Relaxed point defects in Y2Zr2O7 (Fd-3m)

Each is one defect in a periodic cell, named by the atoms that it adds and removes. Nearby atoms may have rearranged, and its site needn't be the most stable one. Unless it was free, the lattice is the bulk crystal's, which may come from another functional.

Zr in place of one O atom (O55Y16Zr17, charge +3, atomic moments summing to 0.7 μB), loosely relaxed in r2SCAN:
88
Lattice="0 10.4928 0 -10.4928 0 0 0 0 10.4928" pbc="T T T"
Zr -2.769 2.566 0.226
Y -2.535 7.965 0.15
O -1.366 3.949 1.029
O -9.249 4.311 1.227
O -6.612 9.6 1.186
O -1.375 1.332 1.329
O -9.046 1.355 1.299
O -6.619 3.739 1.303
O -3.966 3.987 1.323
O -6.888 6.606 1.313
O -3.913 6.618 1.276
O -3.928 9.478 1.298
O -0.976 6.522 1.381
O -9.111 8.735 1.468
O -1.269 9.133 1.767
O -3.948 1.537 2.035
Zr -2.379 0.078 2.537
Y -10.409 2.75 2.547
Zr -7.898 5.13 2.482
Y -2.489 5.25 2.584
Zr -5.301 10.428 2.601
Zr -5.208 3.168 2.662
Y -5.338 7.344 2.688
Zr -10.422 7.733 2.653
Y -8.329 10.327 2.741
O -6.052 5.162 3.465
O -6.231 1.497 3.622
O -8.995 6.476 3.628
O -8.482 3.612 3.652
O -6.582 9.115 3.865
O -3.789 9.648 3.932
O -1.12 3.995 3.975
O -1.324 6.987 4.008
O -1.449 0.981 4.077
O -3.915 3.785 4.069
O -9.718 9.094 4.08
O -4.042 6.66 4.308
O -9.14 1.167 4.419
Zr -7.871 2.572 5.267
Zr -2.72 7.948 5.268
Zr -0.055 0.002 5.424
Y -2.444 2.698 5.434
Zr -5.117 5.168 5.351
Y -0.247 5.426 5.415
Y -8.077 8.006 5.418
Y -5.362 10.355 5.591
O -6.511 3.878 6.097
O -6.318 6.56 6.307
O -1.393 9.162 6.258
O -9.174 3.562 6.409
O -3.904 1.274 6.486
O -2.073 6.494 6.47
O -6.863 1.264 6.595
O -3.93 4.154 6.641
O -4.063 8.829 6.572
O -0.969 1.314 6.712
O -9.317 6.633 6.676
O -9.24 9.587 6.718
O -6.711 9.119 6.831
O -1.286 4.028 6.941
Y -7.789 5.19 7.631
Y -2.661 10.385 7.827
Y -5.162 2.595 7.901
Zr -10.492 2.71 7.904
Zr -2.719 5.225 7.985
Zr -5.445 7.893 7.977
Y -10.399 7.995 8.148
Zr -7.742 10.464 8.071
O -4.241 6.346 8.632
O -9.153 1.406 8.77
O -6.55 3.961 8.989
O -9.487 4.142 9.051
O -6.811 6.786 9.074
O -1.417 6.296 9.185
O -4.048 8.949 9.161
O -3.596 3.84 9.271
O -8.93 9.323 9.32
O -1.284 9.341 9.263
O -6.546 1.164 9.382
O -3.84 1.184 9.448
O -1.229 2.053 9.364
O -9.371 6.821 9.883
Zr -5.21 10.286 10.169
Y -7.981 2.786 10.283
Y -5.283 5.244 10.343
Y -10.457 0.271 10.365
Zr -0.078 5.294 10.429
Zr -7.782 8.032 10.476

Zr in place of one O atom (O55Y16Zr17, charge +5, atomic moments summing to 0.6 μB), relaxed in r2SCAN:
88
Lattice="0 10.4928 0 -10.4928 0 0 0 0 10.4928" pbc="T T T"
Zr -7.878 7.956 0.02
Zr -2.712 2.519 0.105
O -1.345 3.89 0.864
O -6.57 9.633 1.044
O -3.953 10.087 1.107
O -9.238 4.263 1.247
O -9.089 1.349 1.274
O -1.467 1.284 1.328
O -6.625 3.839 1.341
O -3.938 3.795 1.337
O -0.936 6.454 1.333
O -9.249 8.826 1.348
O -3.933 6.647 1.357
O -6.993 6.735 1.478
O -1.452 9.005 1.753
Y -10.444 2.691 2.515
Zr -7.909 5.15 2.485
Zr -5.38 0.041 2.575
Zr -2.453 0.03 2.589
Y -2.505 5.215 2.582
Zr -0.033 7.748 2.61
Zr -5.232 3.147 2.725
Y -8.357 10.38 2.733
Y -5.308 7.419 2.822
O -3.949 1.518 2.977
O -6.562 1.579 3.481
O -6.155 5.159 3.554
O -9.017 6.568 3.591
O -3.952 9.403 3.726
O -8.818 3.903 3.856
O -1.22 3.892 3.886
O -6.659 9.193 3.921
O -1.309 6.843 3.962
O -9.772 9.121 3.994
O -1.453 0.873 4.106
O -3.974 3.928 4.117
O -9.245 1.275 4.289
O -4.039 6.641 4.4
Zr -7.875 2.602 5.158
Y -10.452 5.134 5.219
Y -8.174 7.896 5.223
Y -2.532 2.634 5.283
Zr -2.585 7.843 5.273
Zr -0.034 0.015 5.363
Zr -5.175 5.182 5.372
Y -5.308 10.292 5.695
O -6.571 3.894 6.164
O -1.314 9.161 6.269
O -6.99 1.148 6.381
O -6.304 6.734 6.378
O -3.931 1.266 6.468
O -9.188 3.427 6.454
O -4.046 8.707 6.468
O -9.018 9.531 6.544
O -9.289 6.54 6.577
O -1.911 6.558 6.569
O -0.932 1.296 6.657
O -3.969 4.255 6.684
O -1.296 3.965 6.855
Y -7.842 5.287 7.813
Y -2.503 0.045 7.902
Y -5.185 2.69 7.892
Zr -0.034 2.686 7.878
Zr -2.602 5.184 7.934
Zr -5.179 7.741 7.932
Zr -7.908 0.138 7.964
Y -10.461 7.889 7.984
O -6.157 9.559 7.955
O -9.238 1.378 8.848
O -3.974 6.429 8.861
O -6.52 4.063 9.049
O -9.497 4.06 9.057
O -1.346 1.764 9.22
O -3.541 3.864 9.247
O -1.301 6.258 9.159
O -6.574 6.952 9.222
O -3.973 8.998 9.177
O -1.221 9.231 9.225
O -8.818 9.259 9.211
O -6.624 1.279 9.277
O -3.936 1.28 9.328
O -9.198 6.665 9.697
Zr -5.232 10.384 9.968
Y -7.956 2.778 10.336
Y -10.44 0.107 10.42
Y -5.188 5.225 10.423
Zr -0.036 5.236 10.434
Y -2.54 7.841 10.489

P in place of one Zr atom (O56PY16Zr15, charge +1), loosely relaxed in r2SCAN:
88
Lattice="0 10.4928 0 -10.4928 0 0 0 0 10.4928" pbc="T T T"
Zr -2.67 2.659 0.035
Zr -5.291 10.402 0.13
O -1.375 4.054 0.761
O -6.618 9.093 1.02
O -9.357 8.311 1.06
O -9.196 4.459 1.203
O -6.817 6.401 1.241
O -1.052 6.632 1.209
O -3.929 6.536 1.313
O -3.85 9.41 1.329
O -9.124 1.221 1.351
O -3.971 3.646 1.429
O -1.848 1.497 1.477
O -5.751 1.066 1.702
O -6.769 3.589 1.824
O -1.168 9.36 1.77
Y -2.501 5.225 2.423
Zr -2.644 0.012 2.62
Zr -7.852 5.15 2.576
Y -5.233 7.797 2.647
Zr -0.023 7.872 2.624
Y -10.482 2.438 2.743
Y -7.638 0.168 2.822
Zr -5.178 2.711 2.836
O -9.178 6.533 3.556
O -3.793 1.421 3.778
O -1.418 6.762 3.782
O -9.346 9.211 3.761
O -1.378 3.824 3.909
O -8.915 3.911 3.868
O -1.198 0.851 3.956
O -6.512 6.093 3.984
O -6.449 9.166 4.002
O -3.546 9.158 3.974
O -6.451 1.625 4.198
O -4.907 4.221 4.189
O -9.073 1.348 4.335
O -4.23 6.516 4.437
Y -10.463 5.23 5.08
Y -7.883 7.783 5.078
P -5.407 5.484 5.189
Zr -2.642 7.715 5.187
Zr -10.323 10.383 5.226
Y -2.383 2.331 5.317
Zr -7.809 2.789 5.277
Y -5.049 10.44 5.26
O -1.009 8.84 5.786
O -6.635 4.463 5.884
O -6.018 6.776 6.184
O -4.302 5.063 6.404
O -1.632 6.375 6.438
O -9.171 6.527 6.438
O -9.308 3.593 6.505
O -8.956 9.529 6.52
O -0.867 1.103 6.605
O -3.925 1.339 6.69
O -3.657 8.762 6.655
O -7.087 1.738 6.88
O -1.628 3.679 7.015
O -6.231 9.499 7.107
Y -0.126 7.681 7.695
Y -7.96 5.233 7.822
Zr -2.785 5.217 7.752
Zr -5.161 7.871 7.788
Zr -7.815 0.074 7.9
Zr -0.068 2.568 7.89
Y -2.697 0.056 8.12
Y -5.311 2.452 8.163
O -9.264 1.276 8.866
O -3.927 6.58 8.915
O -1.355 6.158 9.009
O -6.551 6.847 8.988
O -9.605 3.931 9.134
O -3.727 3.898 9.113
O -1.232 9.132 9.128
O -1.396 1.689 9.225
O -6.644 3.954 9.201
O -4.28 9.163 9.226
O -9.189 6.575 9.312
O -8.548 9.279 9.286
O -6.616 1.018 9.435
O -3.978 1.268 9.65
Y -8.075 2.719 10.441
Y -5.209 5.298 10.37
Zr -0.033 5.378 10.389
Zr -7.796 7.751 10.413
Y -2.673 7.845 10.443
Y -10.261 10.256 10.467

P in place of one Zr atom (O56PY16Zr15, charge -1), loosely relaxed in r2SCAN:
88
Lattice="0 10.4928 0 -10.4928 0 0 0 0 10.4928" pbc="T T T"
Zr -7.83 7.796 0.041
Zr -5.195 10.444 0.061
Y -0.238 0.17 0.225
Zr -2.652 2.758 0.196
O -6.599 9.153 0.94
O -9.295 8.925 1.025
O -1.255 4.015 1.111
O -3.877 6.582 1.066
O -0.94 6.676 1.164
O -6.297 1.285 1.31
O -6.54 3.89 1.259
O -9.119 4.316 1.329
O -6.737 6.517 1.349
O -9.242 1.368 1.391
O -1.733 1.409 1.475
O -4.128 9.737 1.641
O -3.872 3.658 1.696
O -1.346 9.338 1.883
Y -2.476 5.418 2.535
Y -5.209 7.831 2.543
Zr -10.455 7.931 2.497
Y -7.818 10.46 2.525
Zr -5.451 2.6 2.593
Zr -7.699 5.104 2.623
Y -0.018 2.734 2.745
Zr -2.691 0.11 2.799
O -8.838 6.821 3.07
O -3.968 1.617 3.737
O -6.45 3.839 3.772
O -3.725 6.751 3.782
O -9.513 9.298 3.813
O -6.673 1.358 3.903
O -1.029 6.872 3.934
O -6.528 9.116 3.88
O -1.509 3.926 4.02
O -9.069 4.153 3.977
O -1.298 1.001 4.066
O -6.535 6.295 4.153
O -3.454 9.443 4.29
O -9.236 1.528 4.47
Y -8.012 7.894 4.968
Zr -7.745 2.836 5.112
Zr -2.583 7.723 5.141
Zr -10.416 0.037 5.223
Y -5.291 0.108 5.166
Y -0.144 5.111 5.414
Y -2.533 2.441 5.468
P -5.809 5.686 5.486
O -6.802 4.584 6.093
O -1.111 8.999 6.147
O -1.931 6.241 6.365
O -6.381 6.884 6.445
O -9.263 6.595 6.481
O -8.97 9.623 6.456
O -6.796 1.648 6.574
O -9.117 3.518 6.616
O -3.925 3.722 6.637
O -3.859 1.008 6.691
O -3.693 8.397 6.75
O -0.916 1.109 6.75
O -1.273 3.781 6.946
O -6.171 9.51 6.948
Zr -2.82 5.028 7.712
Y -2.528 10.092 7.653
Zr -7.672 0.143 7.779
Zr -10.429 2.534 7.933
Y -7.988 5.204 7.927
Zr -5.29 7.923 7.92
Y -10.053 8.129 7.852
Y -5.071 2.456 8.054
O -3.986 6.459 8.652
O -9.175 1.143 8.846
O -8.169 8.958 8.883
O -6.586 3.856 9.003
O -6.473 0.948 9.22
O -9.458 3.906 9.207
O -1.446 5.758 9.168
O -6.551 6.759 9.177
O -1.139 9.125 9.188
O -3.701 3.906 9.334
O -4.225 9.09 9.303
O -1.195 1.98 9.444
O -9.275 6.622 9.534
O -3.879 1.318 9.851
Y -2.541 7.515 10.143
Y -7.86 2.609 10.446
Y -5.309 5.238 10.397
Zr -10.468 5.191 10.481

P in place of one Zr atom (O56PY16Zr15, atomic moments summing to 0.6 μB), loosely relaxed in r2SCAN:
88
Lattice="0 10.4928 0 -10.4928 0 0 0 0 10.4928" pbc="T T T"
Zr -7.886 7.848 0.011
Y -7.799 2.759 0.068
O -6.559 9.245 0.869
O -1.225 3.908 1.04
O -3.948 9.614 1.239
O -1.716 1.304 1.286
O -9.171 1.354 1.271
O -6.141 1.371 1.31
O -9.08 4.41 1.298
O -0.901 6.518 1.285
O -3.898 6.611 1.331
O -9.164 8.797 1.334
O -3.829 3.621 1.427
O -6.876 6.668 1.462
O -6.49 3.989 1.599
O -1.325 9.157 1.662
Y -5.239 8.09 2.403
Y -2.452 5.26 2.489
Y -7.836 0.082 2.57
Zr -0.005 7.861 2.601
Zr -2.621 10.49 2.592
Y -0.008 2.605 2.661
Zr -5.224 2.702 2.681
Zr -7.773 5.252 2.722
O -3.972 1.296 3.561
O -9.071 6.628 3.585
O -3.571 9.01 3.806
O -1.351 0.979 3.923
O -6.631 1.713 3.861
O -8.908 3.927 3.914
O -1.353 3.93 3.91
O -1.391 6.874 3.885
O -6.598 9.175 3.882
O -9.664 9.184 3.964
O -6.376 5.548 4.208
O -9.204 1.314 4.341
O -4.542 3.931 4.276
O -4.12 6.27 4.855
Y -2.676 2.649 5.224
Zr -7.874 2.657 5.227
Zr -2.727 7.745 5.246
Y -8.076 8.047 5.224
Zr -0.094 0.036 5.285
Y -0.013 5.207 5.262
Y -5.301 10.472 5.272
P -5.231 5.097 5.39
O -6.358 3.927 6.056
O -1.411 9.163 6.138
O -6.947 1.271 6.49
O -3.981 1.339 6.531
O -5.919 6.222 6.523
O -9.155 6.581 6.537
O -4.012 8.87 6.477
O -1.031 1.331 6.578
O -9.155 3.629 6.573
O -4.099 4.467 6.556
O -1.612 6.554 6.573
O -9.25 9.542 6.559
O -1.38 3.925 6.762
O -6.655 9.046 6.873
Y -2.659 -0.001 7.817
Y -5.244 2.689 7.846
Zr -5.234 7.788 7.786
Y -0.045 7.843 7.841
Zr -7.896 0.002 7.863
Zr -0.081 2.703 7.912
Zr -2.572 5.225 7.91
Y -7.837 5.268 7.854
O -9.288 1.246 8.654
O -3.877 6.603 8.83
O -6.6 1.018 9.142
O -4.367 9.209 9.091
O -1.318 9.204 9.14
O -1.305 1.604 9.197
O -9.39 3.877 9.191
O -6.53 3.988 9.156
O -3.67 3.979 9.204
O -1.292 6.295 9.177
O -6.538 6.93 9.168
O -8.784 9.192 9.212
O -3.921 1.376 9.5
O -9.151 6.531 9.503
Y -10.484 0.043 10.409
Zr -5.242 0.09 10.398
Zr -2.547 2.692 10.439
Zr -10.473 5.169 10.409
Y -2.595 7.885 10.436
Y -5.205 5.262 10.489

P in place of one Zr atom (O56PY16Zr15, charge +1), loosely relaxed in HSE06:
88
Lattice="0 10.4928 0 -10.4928 0 0 0 0 10.4928" pbc="T T T"
Zr -2.673 2.662 0.041
Zr -5.284 10.401 0.146
O -1.383 4.063 0.756
O -6.596 9.08 1.009
O -9.335 8.331 1.076
O -9.194 4.471 1.196
O -6.826 6.399 1.235
O -1.039 6.635 1.197
O -3.923 6.537 1.3
O -3.837 9.428 1.33
O -9.118 1.223 1.354
O -3.959 3.635 1.432
O -1.849 1.492 1.474
O -5.772 1.076 1.701
O -6.756 3.604 1.816
O -1.153 9.36 1.794
Y -2.482 5.225 2.406
Zr -2.626 0.015 2.625
Zr -7.847 5.147 2.571
Y -5.225 7.795 2.648
Zr -0.016 7.868 2.618
Y -7.638 0.176 2.837
Y -10.471 2.422 2.753
Zr -5.184 2.712 2.836
O -9.174 6.528 3.548
O -3.788 1.416 3.776
O -1.415 6.764 3.775
O -9.353 9.201 3.778
O -1.356 3.811 3.902
O -8.904 3.904 3.866
O -1.187 0.852 3.965
O -6.529 6.108 3.98
O -6.448 9.17 3.999
O -3.535 9.163 3.975
O -6.455 1.633 4.191
O -4.94 4.228 4.17
O -9.069 1.342 4.356
O -4.234 6.533 4.439
Y -10.458 5.226 5.068
Y -7.881 7.78 5.076
P -5.42 5.492 5.185
Zr -2.64 7.716 5.185
Zr -10.316 10.373 5.235
Y -2.369 2.316 5.319
Zr -7.808 2.79 5.288
Y -5.041 10.436 5.262
O -1.016 8.839 5.789
O -6.657 4.466 5.871
O -6.021 6.784 6.191
O -4.306 5.07 6.397
O -1.647 6.376 6.437
O -9.182 6.525 6.438
O -9.308 3.586 6.508
O -8.965 9.551 6.535
O -0.861 1.109 6.599
O -3.914 1.322 6.7
O -3.664 8.753 6.653
O -7.074 1.733 6.882
O -1.629 3.677 7.01
O -6.245 9.491 7.096
Zr -2.801 5.207 7.74
Y -0.15 7.669 7.689
Y -7.968 5.235 7.831
Zr -5.167 7.884 7.789
Zr -7.81 0.081 7.906
Zr -0.074 2.567 7.885
Y -2.699 0.06 8.136
Y -5.314 2.435 8.18
O -9.265 1.277 8.856
O -3.934 6.577 8.9
O -1.365 6.136 9.004
O -6.556 6.861 8.987
O -9.612 3.927 9.133
O -3.733 3.894 9.114
O -1.229 9.13 9.133
O -1.408 1.71 9.218
O -6.653 3.95 9.2
O -4.293 9.164 9.229
O -9.195 6.576 9.32
O -8.536 9.285 9.299
O -6.606 1.006 9.43
O -3.98 1.266 9.658
Y -8.086 2.73 10.446
Y -5.215 5.303 10.363
Zr -0.037 5.368 10.378
Zr -7.792 7.752 10.417
Y -2.677 7.842 10.43
Y -10.243 10.247 10.469

P in place of one Zr atom (O56PY16Zr15, atomic moments summing to 0.6 μB), relaxed in HSE06:
88
Lattice="0 10.4928 0 -10.4928 0 0 0 0 10.4928" pbc="T T T"
Zr -7.88 7.858 0.011
Y -7.798 2.769 0.073
O -6.556 9.256 0.865
O -1.211 3.904 1.038
O -3.949 9.618 1.226
O -1.723 1.3 1.284
O -9.169 1.36 1.273
O -6.127 1.382 1.301
O -9.063 4.419 1.3
O -0.886 6.515 1.282
O -3.887 6.617 1.321
O -9.165 8.786 1.335
O -3.814 3.611 1.435
O -6.878 6.679 1.462
O -6.482 3.994 1.611
O -1.323 9.154 1.672
Y -5.237 8.11 2.38
Y -2.429 5.256 2.466
Y -7.832 0.09 2.564
Zr -0.003 7.86 2.605
Zr -2.625 10.486 2.586
Y -0.009 2.601 2.666
Zr -5.224 2.7 2.682
Zr -7.764 5.258 2.73
O -3.973 1.29 3.554
O -9.067 6.637 3.585
O -3.568 9.007 3.792
O -1.354 0.962 3.914
O -6.639 1.717 3.853
O -8.9 3.927 3.914
O -1.349 3.927 3.909
O -1.395 6.871 3.875
O -6.604 9.187 3.874
O -9.668 9.189 3.964
O -6.38 5.543 4.214
O -4.557 3.917 4.28
O -9.216 1.319 4.354
O -4.112 6.259 4.863
Y -2.675 2.645 5.228
Zr -7.876 2.656 5.225
Zr -2.735 7.737 5.236
Y -8.098 8.07 5.226
Zr -0.106 0.031 5.28
Y -0.014 5.202 5.267
Y -5.308 10.474 5.273
P -5.233 5.09 5.395
O -6.365 3.92 6.063
O -1.425 9.158 6.123
O -6.959 1.268 6.49
O -3.984 1.333 6.536
O -5.905 6.217 6.536
O -9.161 6.584 6.54
O -4.023 8.854 6.468
O -1.025 1.327 6.581
O -9.153 3.618 6.578
O -4.097 4.459 6.561
O -1.623 6.553 6.573
O -9.265 9.552 6.562
O -1.38 3.92 6.771
O -6.67 9.044 6.886
Zr -5.239 7.788 7.787
Y -0.055 7.836 7.843
Y -2.659 10.49 7.815
Zr -7.907 0.003 7.864
Y -5.242 2.691 7.851
Zr -0.08 2.697 7.916
Zr -2.575 5.224 7.909
Y -7.842 5.267 7.863
O -9.29 1.246 8.657
O -3.868 6.612 8.82
O -6.603 1.01 9.137
O -4.379 9.218 9.077
O -1.317 9.204 9.135
O -1.304 1.608 9.199
O -9.393 3.874 9.196
O -6.526 3.991 9.164
O -3.664 3.983 9.21
O -1.286 6.281 9.175
O -6.538 6.934 9.17
O -8.778 9.195 9.216
O -3.919 1.385 9.513
O -9.146 6.536 9.519
Y -10.488 0.05 10.405
Zr -5.243 0.097 10.39
Zr -2.542 2.693 10.441
Zr -10.46 5.168 10.414
Y -2.585 7.879 10.428
Y -5.198 5.266 10.49

P in place of one Zr atom (O56PY16Zr15, charge -1), relaxed in HSE06:
88
Lattice="0 10.4928 0 -10.4928 0 0 0 0 10.4928" pbc="T T T"
Zr -7.824 7.802 0.03
Zr -5.193 10.448 0.06
Y -0.243 0.171 0.235
Zr -2.652 2.758 0.203
O -6.594 9.157 0.921
O -9.288 8.914 1.033
O -1.254 4.021 1.105
O -3.868 6.576 1.055
O -0.936 6.677 1.166
O -6.294 1.282 1.312
O -6.54 3.889 1.261
O -9.118 4.339 1.332
O -9.251 1.374 1.393
O -6.742 6.52 1.353
O -1.733 1.409 1.479
O -4.128 9.751 1.641
O -3.871 3.636 1.705
O -1.334 9.352 1.904
Y -2.473 5.42 2.529
Y -5.202 7.833 2.53
Zr -10.451 7.935 2.5
Y -7.812 10.462 2.516
Zr -5.457 2.596 2.597
Zr -7.705 5.103 2.627
Zr -2.691 0.113 2.806
Y -0.021 2.745 2.757
O -8.849 6.813 3.08
O -3.977 1.609 3.738
O -6.479 3.825 3.765
O -3.724 6.753 3.769
O -9.512 9.295 3.817
O -6.673 1.352 3.902
O -1.035 6.887 3.928
O -6.532 9.111 3.866
O -1.505 3.927 4.024
O -9.071 4.143 3.978
O -1.304 0.991 4.075
O -6.554 6.289 4.154
O -3.455 9.435 4.283
O -9.241 1.527 4.475
Y -8.018 7.885 4.956
Zr -7.755 2.833 5.109
Zr -2.585 7.713 5.128
Zr -10.413 0.039 5.226
Y -5.288 0.107 5.166
Y -0.154 5.11 5.412
Y -2.526 2.438 5.478
P -5.824 5.688 5.488
O -6.816 4.579 6.092
O -1.118 9.004 6.132
O -1.963 6.223 6.346
O -9.285 6.601 6.484
O -6.397 6.887 6.451
O -8.972 9.63 6.458
O -6.8 1.649 6.572
O -9.113 3.511 6.624
O -3.846 1.001 6.687
O -0.904 1.117 6.745
O -3.904 3.714 6.657
O -3.691 8.392 6.734
O -1.257 3.785 6.954
O -6.162 9.513 6.963
Y -2.516 10.073 7.632
Zr -2.806 5.017 7.722
Zr -7.661 0.144 7.781
Zr -10.421 2.535 7.94
Y -7.994 5.199 7.919
Zr -5.272 7.917 7.912
Y -10.042 8.142 7.851
Y -5.064 2.453 8.058
O -3.976 6.454 8.638
O -9.159 1.158 8.825
O -8.185 8.974 8.889
O -6.589 3.857 9.01
O -6.464 0.943 9.218
O -9.459 3.912 9.212
O -1.445 5.761 9.174
O -6.542 6.772 9.179
O -1.142 9.124 9.179
O -3.698 3.909 9.343
O -4.24 9.083 9.298
O -1.186 1.996 9.456
O -9.267 6.621 9.543
O -3.886 1.33 9.866
Y -2.537 7.504 10.125
Y -7.859 2.614 10.45
Y -5.314 5.243 10.396
Zr -10.465 5.198 10.487

One interstitial F atom (FO56Y16Zr16, charge +1), loosely relaxed in r2SCAN:
89
Lattice="0 10.4928 0 -10.4928 0 0 0 0 10.4928" pbc="T T T"
Zr -0.036 5.076 0.091
Y -2.7 8.106 0.184
O -9.198 8.749 1.123
O -1.264 3.682 1.206
O -3.939 3.912 1.213
O -0.974 6.582 1.168
O -1.614 10.131 1.203
O -6.266 1.205 1.342
O -9.247 1.39 1.337
O -6.927 6.798 1.317
F -3.482 1.53 1.396
O -3.958 6.671 1.39
O -9.193 4.457 1.459
O -4.339 9.489 1.469
O -6.518 4.041 1.641
O -1.662 9.004 2.16
Zr -5.18 2.67 2.504
Y -2.625 5.276 2.599
Zr -10.397 7.837 2.621
Zr -7.745 5.321 2.7
Zr -2.997 0.028 2.84
Y -7.914 0.387 2.847
Y -10.336 2.859 2.776
Y -5.18 7.816 2.819
O -9.033 6.731 3.499
O -1.449 1.013 3.836
O -4.237 1.276 3.83
O -6.764 2.23 3.751
O -9.593 9.344 3.812
O -4.246 3.95 3.866
O -6.612 9.362 3.863
O -1.293 4.026 3.981
O -8.829 4.146 4.058
O -6.499 6.281 4.13
O -3.803 6.512 4.134
O -1.208 7.026 4.058
O -3.703 9.131 4.131
O -9.228 1.484 4.389
Y -8.013 8.108 5.113
Zr -0.086 0.104 5.224
Zr -5.064 5.225 5.233
Y -2.612 2.612 5.275
Zr -7.874 2.779 5.382
Y -0.041 5.285 5.36
Zr -2.737 7.75 5.475
Y -5.19 10.397 5.459
O -1.288 9.177 6.074
O -6.606 4.207 6.271
O -9.121 9.69 6.44
O -6.89 1.284 6.477
O -3.926 4.021 6.49
O -9.061 6.647 6.494
O -3.903 1.305 6.619
O -0.947 1.355 6.641
O -4.3 6.553 6.644
O -9.259 3.629 6.684
O -1.39 3.962 6.734
O -1.539 6.605 6.827
O -6.511 8.956 6.834
O -3.839 9.049 6.75
Y -10.422 8.086 7.632
Zr -2.839 5.224 7.749
Y -5.3 2.67 7.849
Y -2.551 0.079 7.938
Zr -0.172 2.79 8.028
Y -8.028 5.155 7.983
Zr -7.702 10.407 7.952
Zr -5.055 8.009 8.138
O -9.174 1.264 8.692
O -6.556 6.687 8.914
O -8.949 9.12 8.994
O -6.546 1.207 9.141
O -3.952 4.055 9.083
O -3.657 6.705 9.148
O -1.213 9.094 9.127
O -6.626 3.958 9.224
O -1.441 4.378 9.209
O -9.381 3.834 9.331
O -3.959 9.338 9.292
O -3.946 1.475 9.405
O -1.289 1.624 9.431
O -9.344 6.497 9.492
O -6.473 9.2 9.599
Zr -7.924 7.794 10.246
Zr -2.702 2.974 10.299
Y -10.272 10.475 10.251
Zr -5.175 0.164 10.379
Y -7.831 2.603 10.446
Y -5.271 5.35 10.488

One interstitial F atom (FO56Y16Zr16, charge +3), loosely relaxed in r2SCAN:
89
Lattice="0 10.4928 0 -10.4928 0 0 0 0 10.4928" pbc="T T T"
Zr -10.359 5.418 0.023
Y -2.462 7.781 0.072
Zr -5.518 10.486 0.14
O -1.257 3.848 0.624
O -1.753 1.282 1.092
O -6.583 6.472 1.134
F -9.279 1.178 1.209
O -4.098 3.581 1.176
O -9.142 7.022 1.243
O -3.935 9.513 1.152
O -9.136 4.223 1.29
O -3.903 6.586 1.268
O -6.88 9.192 1.258
O -1.164 6.4 1.383
O -6.198 1.307 1.507
O -1.078 9.113 1.504
Y -0.308 2.696 2.336
Zr -7.986 5.658 2.365
O -6.742 3.853 2.476
Zr -2.442 10.408 2.53
Y -5.27 7.913 2.571
Zr -4.977 2.502 2.701
Y -2.752 5.377 2.689
Zr -0.04 7.667 2.657
Y -7.673 0.154 2.916
O -3.437 1.5 3.436
O -0.787 0.72 3.503
O -8.636 2.68 3.451
O -7.735 3.795 3.542
O -9.382 6.229 3.727
O -1.306 3.948 3.847
O -6.703 6.386 3.829
O -9.429 9.025 3.762
O -3.456 9.297 3.945
O -4.283 3.981 3.95
O -1.425 6.936 3.96
O -6.435 9.233 3.986
O -6.196 1.6 4.154
O -4.07 6.691 4.161
O -8.612 0.747 4.949
Zr -5.382 5.317 5.12
Y -7.9 7.897 5.239
Zr -10.389 10.406 5.169
Y -2.714 2.91 5.317
Y -0.17 5.365 5.347
Zr -2.741 7.888 5.287
Zr -7.628 2.448 5.445
Y -5.253 10.435 5.429
O -1.382 9.259 6.008
O -0.917 1.395 6.281
O -9.166 3.567 6.311
O -6.382 3.89 6.298
O -3.784 5.006 6.322
O -3.911 1.479 6.546
O -9.202 6.537 6.51
O -6.309 6.596 6.463
O -1.583 6.7 6.606
O -3.953 8.89 6.741
O -6.652 9.155 6.703
O -6.778 1.252 6.833
O -9.278 9.408 6.771
O -1.373 4.012 6.934
Y -2.429 0.123 7.532
Zr -10.48 2.662 7.687
Y -7.893 5.217 7.79
Zr -5.44 7.829 7.791
Zr -2.605 5.418 7.894
Y -10.468 7.84 7.885
Zr -7.825 10.299 8.049
Y -5.353 2.466 8.099
O -9.273 1.289 8.692
O -1.421 1.705 8.935
O -3.902 6.822 8.873
O -3.645 3.954 8.987
O -6.558 6.6 9.044
O -1.479 9.233 9.042
O -9.584 3.953 9.08
O -1.266 6.286 9.239
O -6.266 9.116 9.207
O -6.623 3.901 9.311
O -9.101 6.551 9.254
O -6.767 1.13 9.395
O -8.994 9.227 9.51
O -4.086 1.155 9.581
Y -0.239 0.093 10.197
Zr -2.721 2.624 10.321
Y -8.108 2.665 10.272
Y -5.103 5.342 10.292
Zr -7.696 7.781 10.318
